Relaxed point defects in AgCu2AsS4 (I-42m)

Each is one defect in a periodic cell, named by the atoms that it adds and removes. Nearby atoms may have rearranged, and its site needn't be the most stable one. Unless it was free, the lattice is the bulk crystal's, which may come from another functional.

One interstitial H atom (Ag6As6Cu12HS24, charge +1), loosely relaxed in r2SCAN:
49
Lattice="2.7652 -8.2955 -5.0863 2.7652 8.2955 -5.0863 8.2955 -2.7652 5.0863" pbc="T T T"
Cu 5.502 -2.729 -7.639
H 5.996 0.41 -7.456
S 6.732 1.158 -6.608
S 6.758 -4.272 -6.454
S 9.84 -1.341 -6.451
S 4.217 -1.306 -6.415
S 4.226 4.289 -6.437
As 5.508 -5.512 -5.095
Ag 8.243 -2.767 -5.09
Ag 13.785 -2.808 -5.048
As 5.423 -0.066 -4.993
Ag 2.768 2.766 -5.047
S 9.834 -4.239 -3.753
S 6.811 -6.705 -3.723
S 4.301 -4.222 -3.736
S 6.781 -1.23 -3.701
S 12.311 -1.204 -3.733
S 4.241 1.235 -3.654
S 9.77 1.189 -3.729
S 6.728 4.221 -3.726
S 4.321 6.762 -3.721
Cu 5.772 -8.371 -2.669
Cu 8.365 -5.512 -2.564
Cu 2.731 -5.362 -2.603
Cu 11.114 -2.771 -2.554
Cu 5.544 -2.75 -2.52
Cu 2.705 -0.013 -2.485
Cu 8.268 -0.027 -2.471
Cu 5.499 2.726 -2.474
S 9.546 -7.071 -1.404
S 7.102 -3.981 -1.428
S 9.599 -1.505 -1.35
S 9.566 3.992 -1.359
S 4.025 -1.521 -1.347
S 1.474 1.494 -1.325
S 7.032 1.503 -1.339
As 8.283 -8.303 -0.049
Ag 10.964 -5.578 0.016
As 2.765 -2.783 -0.024
As 8.319 -2.734 -0.017
Ag 5.496 0.009 0.027
As 8.295 2.77 0.001
Ag 5.868 -5.211 0.317
S 7.051 -1.518 1.348
S 9.533 -4.007 1.36
S 9.539 1.53 1.378
Cu 8.266 -5.553 2.483
Cu 5.546 -2.843 2.471
Cu 8.328 -0.024 2.53

One interstitial H atom (Ag6As6Cu12HS24, charge -1), loosely relaxed in r2SCAN:
49
Lattice="2.7652 -8.2955 -5.0863 2.7652 8.2955 -5.0863 8.2955 -2.7652 5.0863" pbc="T T T"
Cu 5.634 -2.669 -7.617
Cu 5.536 2.73 -7.642
S 6.789 -4.303 -6.491
S 4.298 4.258 -6.467
S 4.286 -1.312 -6.388
S 6.813 1.246 -6.412
S 9.868 -1.179 -6.325
Ag 8.215 -2.67 -5.2
Ag 2.828 2.618 -5.162
As 5.486 -5.53 -5.146
As 5.541 -0.021 -5.074
As 5.506 5.519 -5.059
Ag 13.754 -2.685 -5.025
Ag 8.299 2.692 -4.948
S 4.157 -4.273 -3.858
S 9.86 -4.115 -3.856
S 6.758 -6.68 -3.749
S 6.728 -1.305 -3.685
S 4.301 1.209 -3.69
S 6.807 4.337 -3.667
S 4.353 6.889 -3.725
S 12.252 -1.284 -3.605
S 9.683 1.151 -3.514
H 9.952 -6.785 -3.419
Cu 8.215 -5.245 -2.703
Cu 5.434 -2.858 -2.6
Cu 2.75 -0.122 -2.599
Cu 11.046 2.719 -2.557
Cu 5.654 -8.236 -2.472
Cu 5.599 2.743 -2.542
Cu 11.081 -2.825 -2.438
Cu 8.163 -0.108 -2.41
S 9.609 -7.063 -2.124
S 6.932 -4.078 -1.354
S 1.533 1.41 -1.399
S 9.594 4.07 -1.408
S 4.024 -1.568 -1.345
S 9.503 -1.615 -1.341
S 7.013 1.495 -1.249
Ag 10.831 -5.743 -0.395
As 8.269 -2.884 -0.004
As 8.356 2.839 -0.046
As 8.371 -8.121 0.149
Ag 5.441 -0.087 0.086
S 9.792 1.621 1.197
S 9.589 -4.177 1.268
S 7.153 -1.549 1.35
Cu 8.747 -0.122 2.227
Cu 5.555 -2.656 2.591

One interstitial H atom (Ag6As6Cu12HS24, atomic moments summing to 0.8 μB), loosely relaxed in r2SCAN:
49
Lattice="2.7652 -8.2955 -5.0863 2.7652 8.2955 -5.0863 8.2955 -2.7652 5.0863" pbc="T T T"
Cu 5.512 -2.672 -7.587
H 5.934 0.328 -7.386
S 6.852 1.235 -6.977
S 9.823 -1.309 -6.539
S 4.229 4.21 -6.484
S 6.782 -4.218 -6.439
S 4.285 -1.206 -6.327
As 5.543 -5.466 -5.106
Ag 8.256 -2.654 -5.073
As 5.495 5.439 -5.104
Ag 2.831 2.747 -4.974
As 5.517 0.118 -4.892
S 6.924 -6.679 -3.847
S 4.312 -4.153 -3.817
S 9.858 -4.183 -3.755
S 12.29 -1.185 -3.773
S 9.721 1.156 -3.748
S 6.698 4.159 -3.707
S 4.335 6.742 -3.741
S 6.73 -1.283 -3.62
S 4.112 1.166 -3.481
Cu 5.775 -8.307 -2.784
Cu 2.773 -5.379 -2.707
Cu 8.383 -5.476 -2.585
Cu 10.983 2.669 -2.576
Cu 8.287 5.423 -2.626
Cu 5.523 -2.812 -2.457
Cu 11.155 -2.729 -2.507
Cu 8.255 -0.084 -2.47
Cu 5.442 2.682 -2.452
Cu 2.595 -0.091 -2.354
S 9.543 -7.049 -1.413
S 7.107 -4.011 -1.392
S 7.056 1.507 -1.362
S 9.56 3.983 -1.357
S 3.993 -1.58 -1.322
S 9.61 -1.507 -1.293
S 1.448 1.536 -1.279
As 8.256 -8.302 -0.082
Ag 10.962 -5.489 -0.051
As 8.334 -2.761 0.015
Ag 5.577 -0.079 -0.034
As 8.288 2.776 0.016
Ag 11.013 5.473 0.024
Ag 5.811 -5.253 0.29
S 9.495 -4.066 1.409
S 7.063 -1.542 1.38
S 9.564 1.566 1.393
Cu 8.332 0.008 2.519

One interstitial Li atom (Ag6As6Cu12LiS24, charge -1), relaxed in r2SCAN:
49
Lattice="2.7652 -8.2955 -5.0863 2.7652 8.2955 -5.0863 8.2955 -2.7652 5.0863" pbc="T T T"
Cu 5.566 -2.787 -7.596
Cu 8.28 0.007 -7.626
S 4.262 -1.263 -6.492
S 9.769 -1.245 -6.457
S 4.264 4.241 -6.473
S 6.837 -4.294 -6.441
S 6.782 1.256 -6.448
As 5.545 -5.528 -5.084
Ag 2.791 -2.766 -5.117
Ag 8.305 -2.763 -5.089
As 5.505 -0.011 -5.103
Ag 2.81 2.771 -5.093
Ag 8.246 2.757 -5.078
As 5.519 5.521 -5.083
S 6.761 -1.282 -3.754
S 12.346 -1.239 -3.756
S 6.781 -6.793 -3.715
S 4.262 -4.281 -3.74
S 4.256 1.243 -3.73
S 9.822 1.289 -3.738
S 6.789 4.289 -3.695
S 4.27 6.787 -3.707
S 9.752 -4.188 -3.638
Cu 8.286 -0.006 -2.67
Cu 2.764 -5.537 -2.552
Cu 5.52 -2.789 -2.558
Cu 11.105 -2.718 -2.564
Cu 5.528 2.739 -2.576
Cu 8.267 -5.532 -2.542
Cu 2.789 -0.022 -2.522
Cu 8.262 5.572 -2.53
S 9.621 4.1 -1.457
S 9.546 -7.013 -1.354
S 6.958 -4.091 -1.396
S 4.052 -1.531 -1.356
S 9.571 -1.452 -1.398
S 7.007 1.446 -1.417
S 1.539 1.474 -1.339
As 8.287 -8.285 -0.01
As 8.288 -2.851 0
Ag 5.476 -0.001 -0.007
Li 8.301 0.021 -0.005
As 8.29 2.89 -0.003
Ag 11.063 5.508 -0.014
S 9.628 -4.062 1.39
S 7.046 -1.446 1.409
S 9.582 1.482 1.415
Cu 8.334 -5.533 2.539
Cu 8.33 0.006 2.666

One interstitial Li atom (Ag6As6Cu12LiS24, charge -2, atomic moments summing to 0.8 μB), relaxed in r2SCAN:
49
Lattice="2.7652 -8.2955 -5.0863 2.7652 8.2955 -5.0863 8.2955 -2.7652 5.0863" pbc="T T T"
Cu 5.521 2.74 -7.658
Cu 5.564 -2.8 -7.6
Cu 8.265 -0.004 -7.625
S 4.265 -1.252 -6.523
S 9.763 -1.249 -6.46
S 4.271 4.23 -6.49
S 6.843 -4.294 -6.42
S 6.778 1.256 -6.443
As 5.548 -5.544 -5.085
Ag 2.815 -2.766 -5.147
Ag 8.314 -2.754 -5.074
As 5.498 -0.01 -5.103
Ag 8.236 2.747 -5.058
Ag 2.83 2.784 -5.07
As 5.516 5.513 -5.086
S 4.254 -4.296 -3.765
S 12.334 -1.269 -3.761
S 6.771 -6.813 -3.718
S 6.758 -1.272 -3.748
S 4.275 1.255 -3.719
S 9.814 1.291 -3.723
S 6.795 4.296 -3.683
S 4.251 6.788 -3.71
S 9.685 -4.184 -3.59
Cu 8.268 0.02 -2.661
Cu 5.51 -2.785 -2.577
Cu 11.062 -2.72 -2.556
Cu 5.548 2.755 -2.557
Cu 8.244 -5.56 -2.519
Cu 2.806 -0.013 -2.523
S 9.652 4.136 -1.57
S 9.546 -7.021 -1.355
S 6.897 -4.121 -1.414
S 4.058 -1.536 -1.356
S 9.572 -1.41 -1.391
S 7.032 1.489 -1.379
S 1.544 1.446 -1.321
As 8.28 -8.285 -0.003
As 8.287 -2.867 -0.004
Ag 5.473 0.01 -0.031
Li 8.31 0.047 0.011
As 8.346 2.946 0.02
Ag 11.033 5.477 -0.032
S 9.695 -4.087 1.388
S 7.04 -1.395 1.398
S 9.606 1.418 1.466
Cu 8.353 -5.544 2.505
Cu 5.501 -2.686 2.509
Cu 8.328 -0.018 2.711

One interstitial Li atom (Ag6As6Cu12LiS24, atomic moments summing to 0.8 μB), loosely relaxed in r2SCAN:
49
Lattice="2.7652 -8.2955 -5.0863 2.7652 8.2955 -5.0863 8.2955 -2.7652 5.0863" pbc="T T T"
Cu 5.558 -2.798 -7.602
Cu 8.28 -0.007 -7.624
S 4.275 -1.257 -6.487
S 9.791 -1.245 -6.463
S 4.281 4.274 -6.49
S 6.835 -4.303 -6.434
S 6.776 1.239 -6.444
As 5.556 -5.527 -5.079
Ag 2.799 -2.782 -5.126
Ag 8.327 -2.77 -5.099
As 5.509 -0.017 -5.105
Ag 8.243 2.734 -5.059
Ag 2.835 2.802 -5.09
As 5.509 5.522 -5.079
S 6.751 -1.291 -3.771
S 4.258 1.225 -3.751
S 6.774 -6.77 -3.684
S 4.286 -4.288 -3.732
S 12.332 -1.236 -3.735
S 9.836 1.263 -3.729
S 6.774 4.297 -3.712
S 4.271 6.775 -3.714
S 9.755 -4.187 -3.617
Cu 8.267 -0.004 -2.701
Cu 5.522 2.732 -2.583
Cu 2.769 -5.538 -2.546
Cu 8.272 -5.52 -2.522
Cu 5.533 -2.794 -2.54
Cu 11.095 -2.71 -2.539
Cu 2.781 -0.031 -2.532
S 9.613 4.111 -1.472
S 9.549 -7.045 -1.358
S 4.028 -1.545 -1.35
S 9.522 -1.488 -1.355
S 7.014 1.454 -1.428
S 6.995 -4.052 -1.342
S 1.554 1.463 -1.318
As 8.295 -8.299 -0.007
As 8.293 -2.83 0.001
Ag 5.432 0.046 -0.038
Li 8.297 0.066 -0.01
As 8.289 2.904 -0.001
Ag 11.044 5.509 -0.006
S 9.597 -4.03 1.343
S 7.078 -1.478 1.35
S 9.574 1.476 1.418
Cu 8.327 -5.517 2.532
Cu 5.5 -2.719 2.526
Cu 8.342 -0.022 2.683

One interstitial C atom (Ag6As6CCu12S24, charge +2), loosely relaxed in r2SCAN:
49
Lattice="2.7652 -8.2955 -5.0863 2.7652 8.2955 -5.0863 8.2955 -2.7652 5.0863" pbc="T T T"
Cu 5.467 -2.695 -7.633
Cu 5.675 2.601 -7.513
S 6.687 -4.265 -6.463
S 7.604 1.444 -6.497
S 9.855 -1.38 -6.403
S 4.112 -1.311 -6.43
S 4.297 4.233 -6.427
C 6.061 1.211 -6.215
As 5.46 -5.528 -5.121
Ag 8.17 -2.747 -5.106
As 11.074 -0.024 -5.089
As 5.527 5.511 -5.087
Ag 2.761 8.213 -5.058
As 5.197 -0.026 -4.994
S 6.882 -6.713 -3.849
S 9.767 -4.221 -3.759
S 6.672 -1.183 -3.78
S 4.225 -4.269 -3.733
S 12.355 -1.271 -3.712
S 9.792 1.151 -3.667
S 6.724 4.227 -3.705
S 4.311 6.777 -3.684
S 4.077 1.256 -3.614
Cu 5.912 -8.442 -2.786
Cu 5.48 -2.73 -2.583
Cu 8.309 5.436 -2.605
Cu 8.293 -5.488 -2.538
Cu 11.019 -2.715 -2.546
Cu 8.184 -0.036 -2.524
Cu 11.046 2.68 -2.539
Cu 5.433 2.756 -2.518
Cu 2.593 -0.022 -2.442
S 9.491 -7.069 -1.399
S 7.038 -3.94 -1.437
S 3.971 -1.512 -1.359
S 6.994 1.541 -1.388
S 9.533 -1.464 -1.347
S 1.383 1.523 -1.33
S 9.561 3.979 -1.342
Ag 5.558 -0.052 -0.072
Ag 10.91 -5.593 0.041
As 8.286 -2.726 -0.015
Ag 10.979 0.091 0.022
As 8.232 2.792 -0.003
Ag 5.892 -5.232 0.34
S 9.471 -4.027 1.374
S 7.023 -1.517 1.35
S 9.485 1.575 1.38
Cu 8.271 0.02 2.499

One interstitial C atom (Ag6As6CCu12S24), loosely relaxed in r2SCAN:
49
Lattice="2.7652 -8.2955 -5.0863 2.7652 8.2955 -5.0863 8.2955 -2.7652 5.0863" pbc="T T T"
Cu 5.501 -2.867 -7.649
Cu 8.05 -0.427 -7.171
S 6.793 -4.349 -6.47
S 4.244 -1.375 -6.47
S 9.927 -1.389 -6.477
S 4.159 4.417 -6.475
C 6.885 0.692 -6.227
S 6.738 2.308 -6.213
Ag 2.788 -8.267 -5.068
As 5.512 -5.546 -5.101
Ag 8.294 -2.815 -5.119
As 5.549 -0.178 -5.084
Ag 2.853 2.734 -5.123
S 4.298 -4.151 -3.86
S 4.327 1.197 -3.777
S 6.628 -6.791 -3.666
S 9.834 -4.319 -3.743
S 6.785 -1.382 -3.68
S 12.331 -1.211 -3.739
S 9.791 1.196 -3.726
S 4.218 6.768 -3.698
S 6.686 4.357 -3.591
Cu 2.594 -5.143 -2.815
Cu 8.277 -5.612 -2.651
Cu 11.135 -2.803 -2.57
Cu 8.264 -0.066 -2.566
Cu 2.81 -0.004 -2.572
Cu 5.507 -2.827 -2.469
Cu 5.541 2.674 -2.532
S 9.533 -7.088 -1.421
S 7.133 -4.019 -1.417
S 9.634 -1.508 -1.413
S 1.514 1.484 -1.386
S 7.061 1.465 -1.392
S 4.033 -1.518 -1.349
S 9.586 4.021 -1.334
As 8.348 -2.718 -0.085
As 8.285 -8.311 -0.044
Ag 10.912 -5.536 -0.043
As 2.734 -2.726 0.001
Ag 5.413 0.131 0.016
As 8.304 2.734 -0.026
Ag 5.855 -5.109 0.411
S 7.062 -1.467 1.244
S 9.55 -3.95 1.335
S 9.552 1.453 1.303
Cu 8.215 -5.458 2.408
Cu 5.681 -2.831 2.395
Cu 8.32 -0.039 2.52

One interstitial C atom (Ag6As6CCu12S24, charge +1, atomic moments summing to 0.8 μB), loosely relaxed in r2SCAN:
49
Lattice="2.7652 -8.2955 -5.0863 2.7652 8.2955 -5.0863 8.2955 -2.7652 5.0863" pbc="T T T"
Cu 5.471 -2.68 -7.629
Cu 5.328 2.596 -7.385
S 9.899 -1.391 -6.451
S 6.675 -4.235 -6.439
S 4.122 -1.278 -6.428
S 4.189 4.296 -6.407
C 6.193 1.324 -6.268
S 7.793 1.197 -6.225
As 5.465 -5.536 -5.091
Ag 8.172 -2.67 -5.116
As 5.259 0.049 -5.054
As 11.051 -0.012 -5.103
As 5.49 5.529 -5.081
Ag 2.749 -2.885 -4.998
S 6.898 -6.738 -3.873
S 9.738 -4.226 -3.792
S 12.289 -1.28 -3.751
S 6.627 -1.187 -3.768
S 6.683 4.251 -3.693
S 4.285 6.814 -3.703
S 4.218 -4.406 -3.633
S 9.82 1.168 -3.626
S 4.092 1.271 -3.637
Cu 5.918 -8.454 -2.812
Cu 8.294 -5.51 -2.556
Cu 5.443 -2.79 -2.596
Cu 11.006 -2.762 -2.581
Cu 8.186 -0.043 -2.561
Cu 2.633 -0.03 -2.47
Cu 5.399 2.762 -2.501
S 9.512 -7.044 -1.376
S 7.053 -3.949 -1.444
S 3.965 -1.537 -1.368
S 9.545 -1.47 -1.378
S 6.998 1.544 -1.419
S 1.417 1.515 -1.346
S 9.56 3.998 -1.343
Ag 5.569 -0.081 -0.098
As 8.304 -2.728 -0.047
As 8.226 2.794 -0.02
Ag 11.039 5.502 0.013
Ag 10.956 0.055 0.058
Ag 5.885 -5.175 0.375
S 9.521 -4.023 1.324
S 7.045 -1.524 1.339
S 9.472 1.589 1.383
Cu 5.57 -2.887 2.44
Cu 8.271 -5.514 2.491
Cu 8.274 0.022 2.517

One interstitial C atom (Ag6As6CCu12S24, charge +4), loosely relaxed in r2SCAN:
49
Lattice="2.7652 -8.2955 -5.0863 2.7652 8.2955 -5.0863 8.2955 -2.7652 5.0863" pbc="T T T"
Cu 5.547 2.822 -7.512
Cu 6.084 -2.624 -7.254
S 9.817 -1.137 -6.607
S 4.355 -1.434 -6.457
S 4.236 4.371 -6.499
S 6.966 -4.394 -6.352
S 6.756 1.238 -6.445
Ag 3.302 2.518 -5.297
Ag 8.466 -2.648 -5.162
Ag 13.634 -2.634 -5.07
As 5.569 -0.087 -5.124
As 5.496 5.55 -5.076
As 5.513 -5.475 -5.012
Ag 2.745 -2.649 -4.976
S 6.779 -1.384 -3.778
S 9.792 1.345 -3.849
S 6.708 4.184 -3.762
S 4.215 6.837 -3.81
S 4.234 -4.247 -3.702
S 9.809 -4.224 -3.659
S 4.257 0.995 -3.672
S 6.719 -6.679 -3.589
S 12.279 -1.127 -3.609
Cu 8.311 -0.022 -2.957
Cu 5.106 2.871 -2.989
Cu 11.58 -3.077 -2.935
Cu 5.423 -8.274 -2.623
Cu 8.36 -5.57 -2.521
Cu 5.552 -2.856 -2.518
Cu 2.726 -0.093 -2.397
Cu 7.842 5.244 -2.175
S 7.112 -4.026 -1.422
S 4.054 -1.608 -1.357
S 9.541 4.042 -1.411
S 1.558 1.466 -1.265
S 9.593 -6.959 -1.236
S 7.263 1.082 -1.15
S 9.334 -1.052 -1.091
Ag 5.489 -5.457 -0.117
Ag 5.082 0.161 -0.069
As 8.284 -8.279 -0.02
As 8.251 -2.837 0.029
C 8.298 0.042 -0.012
As 8.251 2.895 -0.008
S 7.265 -0.992 1.119
S 9.329 1.14 1.06
S 9.484 -3.958 1.449
Cu 8.257 -5.521 2.491
Cu 8.335 0.02 2.898

One interstitial B atom (Ag6As6BCu12S24, charge -1), loosely relaxed in r2SCAN:
49
Lattice="2.7652 -8.2955 -5.0863 2.7652 8.2955 -5.0863 8.2955 -2.7652 5.0863" pbc="T T T"
Cu 5.51 2.735 -7.554
Cu 5.9 -2.62 -7.399
S 9.928 -1.179 -6.539
S 4.394 -1.232 -6.446
S 6.837 1.287 -6.368
S 4.213 4.202 -6.374
S 6.929 -4.298 -6.274
As 5.488 -5.512 -5.05
Ag 8.678 -2.808 -5.109
As 5.568 -0.007 -5.056
As 5.519 5.489 -5.096
Ag 2.882 -2.582 -4.991
S 6.801 -1.483 -3.904
S 4.11 1.188 -3.871
S 6.739 4.166 -3.754
S 6.765 -6.722 -3.7
S 4.215 -4.311 -3.711
S 12.347 -1.309 -3.669
S 4.401 6.863 -3.732
S 9.792 1.109 -3.644
S 9.942 -4.301 -3.536
Cu 8.31 -0.333 -2.677
Cu 5.25 2.773 -2.7
Cu 5.625 -2.875 -2.567
Cu 2.688 -0.058 -2.59
Cu 5.558 -8.222 -2.484
Cu 8.385 -5.612 -2.518
Cu 11.032 2.678 -2.519
Cu 11.089 -2.743 -2.368
Cu 7.847 5.13 -2.09
S 6.775 1.229 -1.908
S 3.959 -1.721 -1.541
S 7.096 -4.125 -1.413
S 1.504 1.502 -1.408
S 9.53 3.903 -1.269
S 9.473 -1.65 -1.239
S 9.618 -6.948 -1.146
Ag 4.858 0.181 -0.431
B 7.372 1.128 -0.259
Ag 5.69 -5.552 0.037
Ag 10.806 0.041 -0.043
As 8.384 -8.292 0.074
As 8.02 -2.767 0.175
As 8.512 2.698 0.347
S 7.125 -0.138 0.931
S 9.467 -4.1 1.368
S 9.951 1.683 1.658
Cu 8.475 0.271 2.71
Ag 8.308 -2.785 5.06

One interstitial B atom (Ag6As6BCu12S24, charge +3), loosely relaxed in r2SCAN:
49
Lattice="2.7652 -8.2955 -5.0863 2.7652 8.2955 -5.0863 8.2955 -2.7652 5.0863" pbc="T T T"
Cu 5.558 2.813 -7.54
Cu 6.013 -2.584 -7.303
S 9.782 -1.159 -6.575
S 6.754 1.235 -6.454
S 4.232 4.345 -6.509
S 6.921 -4.337 -6.364
S 4.327 -1.401 -6.422
Ag 3.308 2.501 -5.273
Ag 8.464 -2.695 -5.122
Ag 13.652 -2.657 -5.119
As 5.574 -0.072 -5.1
As 5.489 5.539 -5.097
As 5.513 -5.478 -5.037
S 6.814 -1.354 -3.774
S 9.799 1.313 -3.813
S 6.712 4.191 -3.776
S 4.236 6.852 -3.82
S 4.255 -4.243 -3.71
S 9.839 -4.239 -3.662
S 12.312 -1.141 -3.656
S 6.738 -6.662 -3.615
S 4.279 1.008 -3.629
Cu 5.108 2.905 -2.959
Cu 11.572 -3.051 -2.911
Cu 8.287 0.021 -2.856
Cu 5.454 -8.251 -2.634
Cu 5.565 -2.813 -2.554
Cu 8.32 -5.49 -2.503
Cu 2.7 -0.089 -2.4
Cu 7.839 5.248 -2.187
S 7.066 -3.997 -1.379
S 4.038 -1.61 -1.376
S 9.527 4.033 -1.423
S 9.551 -6.975 -1.3
S 1.542 1.493 -1.302
S 9.394 -1.158 -1.108
S 7.211 1.168 -1.122
Ag 5.496 -5.512 -0.086
As 8.279 -8.287 -0.029
As 8.274 -2.813 0.032
B 8.317 0.021 0.008
Ag 5.095 0.08 -0.007
As 8.28 2.856 0.001
Ag 11.019 -5.485 0.074
S 7.221 -1.122 1.147
S 9.42 1.219 1.091
S 9.501 -3.982 1.424
Cu 8.259 -5.522 2.49
Cu 8.348 0.073 2.823

One interstitial B atom (Ag6As6BCu12S24, charge +1), loosely relaxed in r2SCAN:
49
Lattice="2.7652 -8.2955 -5.0863 2.7652 8.2955 -5.0863 8.2955 -2.7652 5.0863" pbc="T T T"
Cu 6.016 -2.629 -7.299
S 4.148 4.435 -6.598
S 9.586 -1.107 -6.517
S 6.686 1.318 -6.458
S 6.925 -4.381 -6.358
S 4.345 -1.398 -6.435
Ag 8.382 -2.739 -5.067
Ag 13.434 -2.73 -5.127
As 5.57 -0.051 -5.103
As 10.938 0.007 -5.087
Ag 3.231 2.782 -5.085
As 5.537 -5.577 -5.038
S 6.672 4.268 -3.873
S 9.869 -4.23 -3.759
S 9.735 1.348 -3.781
S 4.155 6.861 -3.827
S 4.297 -4.288 -3.723
S 6.822 -1.267 -3.729
S 4.283 1.071 -3.682
S 6.79 -6.726 -3.624
S 12.235 -1.13 -3.625
Cu 5.139 2.953 -2.984
Cu 11.523 -3.043 -2.866
Cu 5.332 -8.193 -2.656
Cu 8.228 0.135 -2.701
Cu 8.469 -5.596 -2.61
Cu 5.607 -2.822 -2.564
Cu 2.705 -5.41 -2.503
Cu 2.723 -0.092 -2.521
Cu 7.721 5.498 -2.388
S 9.424 4.289 -1.772
S 7.137 -4.08 -1.479
S 4.043 -1.595 -1.422
S 9.551 -7.13 -1.342
S 9.358 -1.191 -1.09
S 1.581 1.242 -1.1
S 7.425 1.295 -0.859
Ag 5.516 -5.462 -0.123
As 2.658 -2.705 -0.088
Ag 11.064 -5.634 -0.038
As 8.27 -2.854 -0.035
Ag 5.226 -0.002 0.009
As 8.752 3.012 0.093
B 8.428 0.012 0.198
S 7.239 -1.233 1.189
S 9.601 -4.021 1.257
S 9.575 0.845 1.437
Cu 8.183 -5.4 2.387
Cu 8.352 -0.217 3.033

One interstitial N atom (Ag6As6Cu12NS24, charge -1), relaxed in r2SCAN:
49
Lattice="2.7652 -8.2955 -5.0863 2.7652 8.2955 -5.0863 8.2955 -2.7652 5.0863" pbc="T T T"
Cu 5.495 -2.633 -7.595
Cu 5.141 2.53 -7.385
S 4.137 4.327 -6.634
S 6.71 -4.233 -6.454
S 9.94 -1.339 -6.535
S 4.098 -1.278 -6.389
S 7.686 1.171 -6.262
N 6.046 1.345 -6.112
Ag 8.251 -2.658 -5.168
As 5.535 -5.537 -5.062
As 5.279 0.101 -5.053
Ag 2.826 2.852 -5.102
As 5.484 5.423 -5.091
Ag 2.876 -2.973 -4.961
Ag 2.912 8.167 -5.005
S 7.011 -6.763 -3.936
S 9.763 -4.25 -3.806
S 12.308 -1.39 -3.809
S 6.656 -1.189 -3.819
S 9.874 1.113 -3.663
S 6.849 4.245 -3.671
S 4.264 -4.508 -3.562
S 4.098 1.273 -3.583
S 4.415 6.795 -3.59
Cu 5.812 -8.302 -2.79
Cu 5.398 -2.769 -2.647
Cu 8.176 -0.022 -2.601
Cu 8.264 -5.477 -2.523
Cu 10.974 -2.782 -2.55
Cu 5.488 2.816 -2.528
Cu 2.616 -0.025 -2.426
S 9.546 -7 -1.366
S 7.056 -3.887 -1.45
S 3.938 -1.551 -1.375
S 9.575 -1.42 -1.384
S 7.038 1.539 -1.405
S 1.43 1.544 -1.303
S 9.639 4.011 -1.343
Ag 5.612 -0.195 -0.16
As 8.355 -2.708 -0.068
As 8.342 -8.353 -0.05
As 8.292 2.792 -0.037
Ag 5.867 -5.314 0.232
S 9.577 -4.009 1.268
S 7.144 -1.482 1.354
S 9.575 1.603 1.353
Cu 8.201 -5.461 2.32
Cu 5.679 -2.829 2.471
Cu 8.349 0.108 2.538

One interstitial N atom (Ag6As6Cu12NS24, charge +1), loosely relaxed in r2SCAN:
49
Lattice="2.7652 -8.2955 -5.0863 2.7652 8.2955 -5.0863 8.2955 -2.7652 5.0863" pbc="T T T"
Ag 5.535 -0.052 -10.127
Cu 5.503 -2.716 -7.609
Cu 5.357 2.672 -7.447
S 4.172 -1.263 -6.471
S 6.712 -4.285 -6.442
S 9.953 -1.421 -6.448
S 4.217 4.327 -6.428
S 7.764 1.301 -6.3
N 6.176 1.363 -6.184
As 5.466 -5.549 -5.084
Ag 8.219 -2.731 -5.147
As 5.327 0.044 -5.092
Ag 2.8 -2.862 -5.027
S 6.883 -6.771 -3.819
S 9.754 -4.265 -3.789
S 6.726 -1.172 -3.832
S 12.311 -1.282 -3.721
S 9.835 1.166 -3.656
S 4.149 1.26 -3.676
S 6.729 4.228 -3.75
S 4.322 6.797 -3.678
S 4.233 -4.397 -3.632
Cu 5.893 -8.453 -2.715
Cu 5.487 -2.743 -2.671
Cu 10.996 -2.787 -2.599
Cu 8.292 -5.537 -2.541
Cu 2.668 -0.019 -2.494
Cu 8.224 -0.025 -2.532
Cu 5.457 2.757 -2.53
S 7.079 -3.912 -1.474
S 9.548 -7.051 -1.371
S 4.015 -1.521 -1.404
S 9.59 -1.459 -1.38
S 7.015 1.532 -1.411
S 1.436 1.494 -1.342
S 9.577 3.995 -1.337
As 8.333 -2.718 -0.067
Ag 5.557 -0.036 -0.088
As 8.333 -8.332 -0.019
As 2.763 -2.747 -0.026
Ag 11.008 0.075 0.046
As 8.26 2.772 -0.015
Ag 5.94 -5.227 0.315
S 9.547 -4.007 1.302
S 7.056 -1.524 1.317
S 9.503 1.566 1.388
Cu 5.594 -2.913 2.408
Cu 8.287 -5.502 2.457
Cu 8.292 -0.009 2.514

One interstitial N atom (Ag6As6Cu12NS24, atomic moments summing to 0.8 μB), loosely relaxed in r2SCAN:
49
Lattice="2.7652 -8.2955 -5.0863 2.7652 8.2955 -5.0863 8.2955 -2.7652 5.0863" pbc="T T T"
Cu 5.482 -2.686 -7.621
Cu 5.193 2.563 -7.31
S 6.711 -4.242 -6.457
S 9.942 -1.374 -6.481
S 4.2 4.364 -6.476
S 4.124 -1.287 -6.436
S 7.727 1.143 -6.231
N 6.114 1.291 -6.165
As 5.51 -5.539 -5.076
Ag 8.232 -2.688 -5.15
As 5.277 0.046 -5.06
Ag 2.847 -2.943 -4.978
Ag 2.83 8.226 -5.04
S 6.953 -6.762 -3.902
S 9.756 -4.253 -3.803
S 6.673 -1.189 -3.812
S 6.781 4.243 -3.751
S 12.322 -1.324 -3.748
S 4.352 6.786 -3.667
S 4.259 -4.469 -3.586
S 9.889 1.149 -3.628
S 4.133 1.282 -3.626
Cu 5.884 -8.405 -2.782
Cu 5.427 -2.759 -2.644
Cu 10.986 -2.782 -2.584
Cu 8.202 -0.023 -2.576
Cu 8.282 -5.508 -2.546
Cu 2.648 -0.01 -2.481
Cu 5.474 2.814 -2.54
S 7.074 -3.904 -1.466
S 9.538 -7.02 -1.364
S 3.983 -1.51 -1.388
S 9.572 -1.446 -1.393
S 7.036 1.555 -1.434
S 1.438 1.532 -1.332
S 9.587 4.033 -1.347
As 8.345 -2.721 -0.067
Ag 5.633 -0.109 -0.123
As 8.336 -8.336 -0.02
As 2.764 -2.771 -0.016
Ag 11.054 0.063 0.003
As 8.271 2.795 -0.034
Ag 5.921 -5.288 0.251
S 9.569 -4.013 1.281
S 7.109 -1.51 1.339
S 9.529 1.581 1.349
Cu 8.241 -5.445 2.425
Cu 5.607 -2.852 2.427
Cu 8.308 0.062 2.526
